Relaxed structures from a DFT study of gaseous Rh(CO)(PF3); name: carbonyl(trifluorophosphine)rhodium

They can include metastable forms and fragments. An ion may have rearranged or come apart. Learned potentials proposed many of the starting structures.

The neutral form of Rh(CO)(PF3) (1 C, 3 F, 1 O, 1 P and 1 Rh atoms, doublet), relaxed in ωB97X-D3(BJ):
7
pbc="F F F"
Rh -0.533 -0.841 -1.31
C -1.925 0.296 -0.765
O -2.657 1.04 -0.308
F 0.425 0.742 1.233
P 0.914 -0.302 0.172
F 2.263 0.412 -0.202
F 1.514 -1.347 1.181

The cation of Rh(CO)(PF3) (1 C, 3 F, 1 O, 1 P and 1 Rh atoms, charge +1, singlet), relaxed in ωB97X-D3(BJ):
7
pbc="F F F"
Rh -0.847 -1.187 -0.833
C -1.621 0.481 -0.733
O -2.119 1.489 -0.688
F 0.435 0.225 1.675
P 0.76 -0.359 0.301
F 1.57 0.769 -0.335
F 1.822 -1.418 0.613

The anion of Rh(CO)(PF3) (1 C, 3 F, 1 O, 1 P and 1 Rh atoms, charge -1, singlet), relaxed in ωB97X-D3(BJ):
7
pbc="F F F"
Rh -0.746 -0.694 -1.005
C -2.23 0.354 -0.705
O -2.965 1.155 -0.289
F 0.906 0.844 1.14
P 0.982 -0.379 0.097
F 2.437 0.096 -0.451
F 1.616 -1.376 1.212
